Relaxed crystal structures

NaGd2Te3 (Immm), relaxed in r2SCAN:
{"group": "Immm", "cell": {"a": 4.413, "b": 6.266, "c": 13.434}, "sites": [["Na", "2a", 0, 0, 0], ["Gd", "4i", 0, 0, 0.336], ["Te", "2d", 0.5, 0, 0.5], ["Te", "4j", 0.5, 0, 0.1705]]}

NaGd2Te3 (C2/m), relaxed in r2SCAN:
{"group": "C2/m", "cell": {"a": 7.673, "b": 13.263, "c": 7.752, "beta": 109.27}, "sites": [["Na", "4g", 0, 0.1653, 0], ["Gd", "2b", 0, 0.5, 0], ["Gd", "2c", 0, 0, 0.5], ["Gd", "4h", 0, 0.3298, 0.5], ["Te", "4i", 0.2563, 0, 0.2563], ["Te", "8j", 0.2488, 0.3349, 0.2512]]}

MnPt2Se6 (C2/m), relaxed in r2SCAN:
{"group": "C2/m", "cell": {"a": 18.844, "b": 3.762, "c": 5.305, "beta": 88.54}, "sites": [["Mn", "2a", 0, 0, 0], ["Pt", "4i", 0.6633, 0, 0.5073], ["Se", "4i", 0.5444, 0, 0.2797], ["Se", "4i", 0.1217, 0, 0.7871], ["Se", "4i", 0.2207, 0, 0.2614]]}

MgPt2Se6 (C2/m), no spin, relaxed in r2SCAN:
{"group": "C2/m", "cell": {"a": 19.076, "b": 3.819, "c": 5.39, "beta": 85.58}, "sites": [["Mg", "2a", 0, 0, 0], ["Pt", "4i", 0.6654, 0, 0.5251], ["Se", "4i", 0.5439, 0, 0.3257], ["Se", "4i", 0.128, 0, 0.8089], ["Se", "4i", 0.2203, 0, 0.2742]]}

Tl2MnSnSe4 (I-42m), relaxed in r2SCAN:
{"group": "I-42m", "cell": {"a": 8.171, "c": 6.757}, "sites": [["Tl", "4c", 0, 0.5, 0], ["Mn", "2a", 0, 0, 0], ["Sn", "2b", 0, 0, 0.5], ["Se", "8i", 0.1676, 0.1676, 0.2538]]}
